Relaxed structures: amorphous In52Zn25Sn13Mg10 oxide

A learned potential made each cell by melting and quenching, and DFT then relaxed it at 0 K.

A cell of the glass, with its volume free (In22Mg4O58Sn5Zn11), relaxed in r2SCAN+rVV10:
100
Lattice="10.8353 0 0 0 10.8353 0 0 0 10.8353" pbc="T T T"
O 9.435 4.197 0.02
O 0.863 10.206 0.032
In 2.701 7.445 0.052
O 9.121 1.343 0.318
In 2.326 0.752 0.616
O 7.02 9.175 0.596
In 5.02 9.776 0.643
O 6.982 3.173 0.687
O 3.581 2.691 0.796
In 10.692 2.786 0.886
O 0.708 7.32 0.882
O 1.385 4.295 1.12
O 6.012 0.739 1.306
O 9.011 6.6 1.358
O 6.294 6.411 1.513
In 7.892 4.85 1.656
O 3.798 8.115 1.742
Sn 7.794 1.658 1.931
Zn 7.575 7.956 1.873
O 1.051 1.562 2.136
O 3.558 10.675 2.053
O 9.269 3.192 2.526
In 2.774 3.497 2.584
In 10.327 7.539 2.659
In 4.711 6.682 2.94
O 8.716 0.184 2.958
Zn 10.636 0.31 2.96
Mg 5.017 0.887 3.034
O 4.343 4.722 3.126
In 2.654 9.164 3.219
O 6.555 2.138 3.423
O 0.515 9.226 3.405
O 8.283 8.079 3.716
O 7.497 4.973 3.847
O 3.833 2.161 3.955
In 10.352 4.019 4.081
O 10.579 6.079 4.111
O 5.733 10.192 4.064
O 1.567 3.636 4.291
In 5.664 3.681 4.342
O 2.952 7.302 4.253
In 7.689 10.443 4.742
O 5.662 7.108 4.805
O 0.188 0.89 4.873
In 2.145 1.554 5.002
Sn 7.613 6.63 5.03
O 2.644 10.313 4.999
Zn 1.212 6.744 5.127
In 0.443 9.77 5.626
In 4.684 10.143 5.814
O 7.666 1.482 5.892
O 9.954 3.33 5.93
Zn 2.663 4.102 5.913
O 4.592 4.364 6.023
In 3.998 6.721 6.121
O 9.278 10.08 6.111
Zn 9.582 1.284 6.264
Zn 8.067 3.457 6.48
O 7.124 5.249 6.583
O 2.098 5.775 6.575
O 8.706 7.306 6.578
O 0.958 8.076 6.571
O 4.543 1.051 6.901
O 1.941 2.594 6.911
O 3.963 8.638 7.008
O 6.554 9.776 6.995
Zn 6.503 0.967 7.493
Zn 8.383 9.084 7.595
O 1.485 10.775 7.748
In 0.205 3.466 7.848
Mg 2.26 9.009 7.788
O 6.734 2.934 7.89
Sn 5.516 4.476 7.879
Mg 0.924 6.564 8.048
O 4.808 6.32 8.053
O 9.146 4.348 8.161
Mg 5.519 8.446 8.191
In 3.051 1.363 8.273
O 9.787 1.8 8.257
Sn 8.302 6.164 8.271
O 7.172 7.688 8.917
O 4.157 3.29 9.036
O 1.24 4.837 9.082
O 10.037 6.8 9.123
O 1.689 7.917 9.21
O 9.395 9.67 9.225
In 0.024 0.364 9.252
O 6.929 1.008 9.486
O 6.847 5.055 9.46
In 8.204 2.908 9.568
O 1.434 2.165 9.896
O 3.933 0.427 10.029
O 4.566 8.363 9.992
Zn 10.782 8.479 10.12
Sn 2.629 4.028 10.303
In 5.715 6.601 10.311
Zn 7.983 10.43 10.349
In 5.348 2.027 10.564
O 3.746 5.642 10.802
Zn 10.477 5.827 10.804

A cell of the glass, with its volume free (In22Mg4O59Sn6Zn10), relaxed in r2SCAN+rVV10:
101
Lattice="10.9054 0 0 0 10.9054 0 0 0 10.9054" pbc="T T T"
O 4.084 6.35 0.033
In 6.017 7.142 0.231
O 0.193 7.273 0.169
O 8.057 7.936 0.225
In 9.99 0.918 0.301
Sn 3.242 4.562 0.284
O 1.817 3.158 0.539
In 8.27 4.013 0.498
O 3.372 0.448 0.598
In 0.32 4.908 0.605
O 0.542 10.348 0.651
O 5.686 9.175 0.883
O 10.082 2.929 1.104
Zn 1.009 8.638 1.372
Sn 7.402 10.143 1.618
O 9.537 5.682 1.849
O 2.041 5.634 1.861
Zn 3.564 7.003 1.866
Zn 9.147 7.605 1.913
In 2.606 1.979 1.994
Sn 4.247 10.069 2.022
O 4.017 3.77 2.131
O 8.873 0.55 2.214
O 2.786 8.696 2.182
O 5.99 0.443 2.367
O 7.546 3.632 2.358
O 5.409 6.486 2.508
O 10.565 8.654 2.809
Zn 10.86 2.599 2.894
O 0.788 0.841 2.971
O 7.792 8.68 2.954
In 5.748 4.327 3.191
O 3.574 0.666 3.28
Mg 10.202 10.546 3.346
Zn 8.124 1.922 3.546
In 8.997 4.963 3.702
O 1.733 3.033 3.816
In 2.652 4.851 3.751
O 4.962 9.334 3.899
In 6.37 7.557 4.145
O 9.623 3.093 4.276
In 5.44 0.709 4.44
In 0.574 7.773 4.403
O 6.432 2.588 4.512
O 7.116 5.424 4.5
O 2.372 6.764 4.623
In 1.983 0.916 4.708
O 9.203 0.459 4.867
O 10.201 6.181 4.937
O 1.733 9.603 4.925
O 4.329 4.523 5.003
In 3.542 8.489 5.226
O 3.794 1.24 5.813
O 7.728 7.932 5.799
O 5.122 7.311 5.899
Zn 10.065 2.139 5.994
O 10.32 8.723 6.023
In 8.303 9.934 6.003
In 6.968 4.014 6.127
O 6.314 10.868 6.208
Zn 4.077 3.073 6.331
O 0.815 1.014 6.472
Zn 4.003 5.781 6.617
Sn 9.431 6.968 6.667
O 8.436 2.686 6.894
In 0.978 9.839 6.918
O 3.307 9.418 7.132
O 8.287 5.39 7.19
In 4.533 0.132 7.439
Mg 6.621 7.064 7.378
O 5.703 2.714 7.527
O 0.065 3.616 7.465
O 2.802 3.821 7.491
O 5.686 5.316 7.617
O 2.789 6.764 7.776
Mg 1.375 5.125 7.854
In 7.341 1.372 8.043
O 8.514 10.597 7.964
In 1.484 2.289 8.145
O 10.854 6.558 8.077
Mg 9.257 3.984 8.263
O 8.395 7.825 8.288
Zn 4.012 8.181 8.571
O 3.004 0.876 8.796
O 0.7 9.331 8.831
O 5.853 8.009 9.03
O 5.809 0.264 9.123
Sn 5.961 4.07 9.127
In 7.384 9.448 9.326
In 1.563 7.399 9.434
O 7.661 2.972 9.526
O 0.441 1.209 9.607
In 9.427 6.938 9.817
O 1.738 5.247 9.904
O 9.63 4.883 10.042
Sn 1.817 10.587 10.038
O 2.949 8.878 10.143
Zn 4.504 1.309 10.156
O 4.518 3.265 10.223
O 6.746 5.268 10.554
O 8.157 10.755 10.758

A cell of the glass, with its volume free (In22Mg5O59Sn5Zn11), relaxed in r2SCAN+rVV10:
102
Lattice="10.8734 0 0 0 10.8734 0 0 0 10.8734" pbc="T T T"
In 0.039 10.595 0.052
O 6.031 0.741 0.208
O 1.636 7.312 0.292
O 3.834 9.546 0.417
Zn 1.865 2.657 0.555
In 6.443 4.548 0.633
Sn 9.616 2.511 0.808
O 7.63 2.877 0.932
Zn 8.43 6.887 0.896
O 0.446 1.458 1.138
In 5.706 9.093 1.089
O 8.609 0.387 1.191
O 1.626 4.52 1.275
O 3.463 1.76 1.358
In 3.348 6.108 1.362
O 4.597 4.498 1.524
O 10.213 6.399 1.457
O 7.571 8.439 1.733
Zn 3.543 10.819 1.899
Sn 6.836 1.249 1.998
Zn 0.598 7.766 2.047
O 10.787 9.552 2.03
O 7.367 5.691 2.292
O 4.78 7.469 2.276
O 9.915 3.425 2.596
O 5.546 10.623 2.67
In 8.798 9.8 2.776
In 4.107 3.006 2.918
O 2.014 6.754 2.906
O 6.102 2.607 3.277
In 0.901 4.942 3.318
Zn 8.751 4.855 3.278
O 2.895 9.745 3.359
In 6.487 7.168 3.512
Zn 1.07 10.28 3.487
O 8.212 0.88 3.636
Mg 3.447 7.887 3.698
O 2.856 4.141 4.14
Mg 9.803 2.273 4.232
O 10.134 6.028 4.247
O 8.16 8.432 4.307
O 0.394 0.929 4.402
O 3.554 1.549 4.374
O 5.331 8.61 4.787
In 4.402 10.587 4.753
O 0.332 3.637 4.919
O 0.338 9.069 4.931
O 8.256 3.889 5.041
In 7.046 2.071 5.119
O 5.571 5.898 5.114
In 1.87 2.301 5.217
Mg 9.707 7.668 5.362
O 2.92 7.27 5.489
Zn 4.096 4.535 5.608
O 6.114 0.343 5.809
In 7.166 9.448 5.892
O 9.095 1.541 6.123
In 10 4.907 6.078
In 10.458 10.835 6.139
O 5.625 3.277 6.314
Sn 1.741 8.616 6.377
O 3.09 10.14 6.444
In 6.949 5.03 6.519
In 4.703 7.406 6.52
O 8.563 6.35 6.729
O 9.054 9.264 6.725
O 0.347 7.098 6.836
O 1.226 1.695 7.1
O 2.917 4.496 7.194
O 6.077 8.616 7.489
O 0.633 9.8 7.636
Zn 1.664 5.994 7.65
O 10.476 3.953 7.841
O 5.49 5.972 7.919
In 9.183 2.265 8.065
O 2.826 7.772 8.099
In 2.396 0.416 8.245
In 5.946 2.386 8.197
O 7.68 3.758 8.183
O 7.316 0.81 8.328
Mg 1.444 3.325 8.31
In 9.991 8.287 8.336
Zn 5.666 10.222 8.438
O 4.48 0.798 8.618
In 3.971 5.004 9.056
Zn 8.83 5.098 9.11
Zn 6.293 7.282 9.236
O 1.812 5.073 9.403
O 10.105 6.556 9.427
O 2.405 2.201 9.619
O 5.162 3.477 9.843
O 9.648 1.366 9.87
O 1.773 10.072 9.894
Sn 2.872 8.369 10.025
O 6.443 9.092 9.979
O 9.484 9.392 10.018
In 7.869 10.762 10.118
O 7.384 6.01 10.312
O 4.223 6.761 10.325
Mg 4.298 1.677 10.436
O 9.979 4.093 10.527
Sn 0.408 5.616 10.788

A cell of the glass, with its volume free (In22Mg4O59Sn6Zn10), relaxed in r2SCAN+rVV10:
101
Lattice="10.9187 0 0 0 10.9187 0 0 0 10.9187" pbc="T T T"
Zn 2.324 0.422 0.091
O 8.762 8.809 0.241
O 6.745 6.096 0.322
O 3.935 7.149 0.316
Sn 8.146 2.23 0.712
O 1.032 7.364 0.658
Mg 5.466 0.758 0.77
In 10.551 4.216 0.806
Mg 8.462 6.856 0.804
O 3.742 4.21 0.856
In 5.831 4.295 1.009
O 0.811 10.385 1.007
In 4.845 8.758 1.138
Zn 2.564 6.068 1.156
O 3.815 10.648 1.265
O 9.153 0.915 1.755
O 6.327 2.256 1.776
O 8.743 3.835 1.944
In 8.457 9.904 1.975
O 6.303 10.102 2.002
O 1.892 1.682 2.081
O 1.048 4.72 2.126
In 0.97 8.647 2.324
Zn 0.087 0.779 2.356
In 2.76 3.512 2.62
O 8.774 6.617 2.748
O 6.029 4.849 2.984
O 5.074 7.927 3.148
O 10.229 9.62 3.102
In 3.245 0.473 3.186
O 3.164 5.614 3.15
Sn 8.072 4.97 3.61
Mg 6.212 2.313 3.72
O 1.944 9.879 3.803
O 4.141 2.358 3.911
O 8.012 9.184 3.94
O 0.588 7.461 4.03
Sn 6.082 9.481 4.007
In 1.055 5.547 4.075
Mg 9.534 7.908 4.111
O 10.447 1.24 4.246
Sn 4.846 6.128 4.156
Zn 8.759 0.106 4.633
O 6.85 0.605 4.587
O 4.377 10.395 4.632
O 7.526 3.376 4.728
O 1.73 3.665 4.721
O 9.965 4.74 4.779
O 6.727 6.135 5.047
Zn 10.72 2.937 5.158
Zn 3.069 8.863 5.185
In 0.693 10.784 5.335
O 3.585 7.063 5.519
O 4.577 4.614 5.7
Sn 3.348 2.935 5.833
O 2.36 1.199 6.001
O 9.184 7.413 5.986
O 6.096 9.073 5.998
In 5.681 0.245 6.346
O 9.717 10.422 6.292
In 6.581 4.01 6.461
Zn 9.577 5.63 6.525
O 1.854 9.58 6.614
In 7.089 7.399 6.727
O 5.176 2.299 6.803
O 10.714 2.132 6.993
In 3.643 5.79 7.305
Zn 9.638 8.744 7.34
O 2.557 3.79 7.531
O 7.639 5.462 7.55
In 9.074 1.071 7.662
O 7.818 2.81 7.864
O 5.18 7.255 7.907
O 4.409 10.758 7.94
O 7.112 0.21 7.975
In 2.449 0.4 7.953
O 10.4 4.96 8.104
Zn 1.829 8.454 8.139
O 7.982 8.357 8.364
Zn 4.856 9.043 8.368
In 0.643 3.247 8.505
O 2.292 6.697 8.528
O 10.844 8.128 8.731
In 6.157 1.939 8.94
O 4.741 4.739 8.931
In 8.523 4.471 9.202
O 9.508 10.72 9.267
O 1.907 1.783 9.47
O 1.968 9.951 9.466
In 0.51 6.307 9.602
Sn 7.662 9.834 9.624
In 3.306 3.463 9.818
In 5.369 6.553 9.836
O 5.824 9.013 10.138
O 4.575 1.82 10.222
O 1.314 4.407 10.219
O 9.693 2.855 10.334
In 10.887 9.517 10.277
O 7.028 3.454 10.374
O 7.162 0.658 10.619
O 9.601 5.742 10.608

A cell of the glass, with its volume free (In22Mg4O58Sn5Zn11), relaxed in r2SCAN+rVV10:
100
Lattice="10.8354 0 0 0 10.8354 0 0 0 10.8354" pbc="T T T"
Zn 10.204 4 0.082
Zn 3.568 0.401 0.171
O 10.032 5.989 0.279
O 6.821 5.578 0.467
O 9.812 8.792 0.746
O 0.168 0.655 0.779
O 2.738 2.132 0.756
O 3.352 5.218 0.965
Zn 1.163 5.707 0.977
O 5.45 2.754 1.197
Mg 3.333 7.23 1.241
In 8.459 6.916 1.312
O 7.052 8.469 1.437
In 7.184 3.814 1.461
In 0.833 9.504 1.542
O 4.601 10.226 1.517
O 7.948 0.879 1.574
O 0.486 3.872 1.656
In 5.926 0.861 1.88
Zn 3.719 3.562 1.948
O 1.514 7.459 1.927
Zn 8.485 9.864 1.891
Sn 1.088 1.952 2.04
O 2.072 0.074 2.831
O 4.059 7.65 2.99
O 9.139 6.763 3.204
Zn 6.361 8.129 3.245
O 2.279 2.925 3.422
O 7.754 3.63 3.389
O 0.025 9.22 3.477
In 3.806 9.832 3.476
O 10.651 1.601 3.606
O 6.392 6.237 3.634
O 4.594 4.063 3.687
O 7.858 9.584 3.816
O 5.107 1.031 3.887
In 1.491 7.559 3.972
Sn 4.474 6.012 4.148
Mg 8.138 5.447 4.226
O 2.449 5.74 4.322
Zn 9.188 2.498 4.411
In 0.775 0.019 4.629
In 6.072 2.986 4.562
In 1.112 4.164 4.644
Zn 3.445 2.092 4.716
In 9.3 8.298 4.672
O 5.347 9.03 4.756
O 9.877 4.384 4.865
O 2.514 9.062 5.126
In 6.592 10.643 5.209
O 7.504 1.685 5.302
O 0.172 7.232 5.525
O 2.05 1.184 5.758
O 8.251 6.746 5.897
O 10.355 9.833 6.021
O 6.604 4.25 6.15
O 4.771 6.378 6.13
O 9.751 1.956 6.549
O 4.176 2.681 6.482
In 4.201 8.514 6.54
In 9.954 5.676 6.591
O 4.805 10.809 6.647
O 1.051 4.48 6.784
Zn 6.66 6.24 6.78
In 7.875 2.91 7.124
In 0.942 8.59 7.079
O 7.449 10.135 7.088
Mg 4.798 4.382 7.306
Sn 3.2 1.031 7.421
In 9.322 0.02 7.473
O 2.689 7.498 7.672
In 0.089 2.965 7.974
O 2.253 10.088 7.998
O 9.068 4.371 8.072
O 10.759 6.828 8.113
Sn 5.967 10.825 8.384
O 6.139 5.41 8.536
In 1.802 5.738 8.488
O 5.169 8.9 8.473
O 7.071 1.727 8.577
O 1.791 1.852 8.652
O 10.505 9.402 8.788
O 3.543 4.515 8.901
O 9.935 1.237 9.106
O 4.311 0.876 9.216
Zn 7.913 5.309 9.441
Mg 3.115 8.538 9.388
In 0.897 0.133 9.62
O 0.81 4.143 9.614
O 8.209 7.322 9.715
Sn 10.282 7.663 9.883
Zn 2.534 3.19 9.983
O 6.989 10.385 10.08
O 1.534 7.118 10.172
In 6.398 8.364 10.24
In 4.875 5.463 10.272
In 8.272 1.274 10.36
O 4.489 7.511 10.558
O 8.439 3.349 10.717
O 2.252 9.78 10.766

A cell of the glass, with its volume free (In22Mg4O59Sn6Zn10), relaxed in r2SCAN+rVV10:
101
Lattice="10.9033 0 0 0 10.9033 0 0 0 10.9033" pbc="T T T"
O 7.68 6.79 0.338
O 3.044 0.346 0.511
In 0.229 4.937 0.464
O 0.064 7.025 0.464
Zn 9.244 7.914 0.578
O 6.411 10.532 0.687
O 0.916 2.868 0.844
In 0.785 0.215 0.934
O 9.539 0.09 0.985
O 4.193 3.814 0.979
In 7.824 4.638 1.013
In 2.104 7.728 1.015
O 7.052 2.617 1.192
In 5.877 7.333 1.239
In 2.904 2.281 1.337
O 4.116 8.431 1.38
O 2.094 5.707 1.509
O 1.118 9.333 1.895
In 4.668 10.473 1.871
In 7.87 0.837 1.955
O 9.634 4.618 2.149
O 6.327 5.384 2.244
Zn 0.15 2.579 2.635
In 5.419 3.534 2.655
O 9.062 8.008 2.674
O 1.587 1.117 2.806
O 4.483 1.603 2.791
Zn 9.826 6.23 3.211
O 9.406 1.754 3.341
O 6.114 7.803 3.362
O 6.624 10.807 3.386
In 2.221 5.418 3.502
In 10.844 8.945 3.489
O 3.67 9.882 3.608
Zn 8.907 3.604 3.783
O 0.831 3.921 3.826
O 3.92 4.272 3.924
Zn 7.05 6.121 3.9
O 6.929 3.09 4.101
O 0.509 6.978 4.111
In 7.63 9.082 4.058
Zn 4.356 8.211 4.283
O 9.416 10.143 4.34
Sn 2.357 0.189 4.459
O 8.744 5.403 4.682
In 5.733 1.315 4.751
O 3.133 6.739 4.927
O 1.348 9.407 5.093
Sn 9.478 0.931 5.352
O 0.852 1.192 5.521
O 6.218 5.663 5.591
O 3.945 0.667 5.741
O 9.48 2.92 5.819
In 0.798 3.362 5.772
O 8.012 8.008 5.828
O 7.491 0.919 5.904
In 4.274 4.857 5.884
Sn 1.425 7.458 5.965
O 5.253 8.831 5.962
In 7.418 3.86 6.103
O 5.524 3.012 6.438
O 0.849 5.44 6.422
Mg 9.705 6.019 6.394
O 2.815 3.52 6.618
Sn 6.257 7.332 6.761
Mg 3.908 9.831 7.01
O 10.64 7.639 7.205
O 9.865 10.841 7.156
O 2.65 8.246 7.317
O 8.48 4.904 7.58
O 4.689 6.247 7.602
In 0.815 0.669 7.737
In 4.094 2.018 7.687
In 8.911 8.829 7.654
Zn 7.308 0.992 7.775
O 0.494 2.755 7.886
O 2.809 0.324 8.034
In 1.859 4.408 8.307
O 7.384 7.422 8.341
In 9.674 3.577 8.717
O 7.644 10.204 8.675
O 5.682 1.252 8.901
Sn 3.694 7.497 8.94
O 4.567 9.321 8.886
O 8.479 1.897 9.181
O 0.238 5.258 9.213
O 3.425 3.23 9.276
Mg 0.306 7.427 9.349
Mg 7.66 5.83 9.374
O 2.782 5.796 9.544
O 9.729 8.741 9.683
Zn 6.012 10.248 9.735
Zn 2.839 10.285 9.746
O 0.505 0.277 9.776
In 9.308 10.851 9.818
O 6.385 4.32 9.894
O 2.114 8.425 9.934
Zn 6.715 2.39 10.131
Sn 4.446 4.732 10.15
O 5.004 6.672 10.345
O 9.087 4.611 10.375
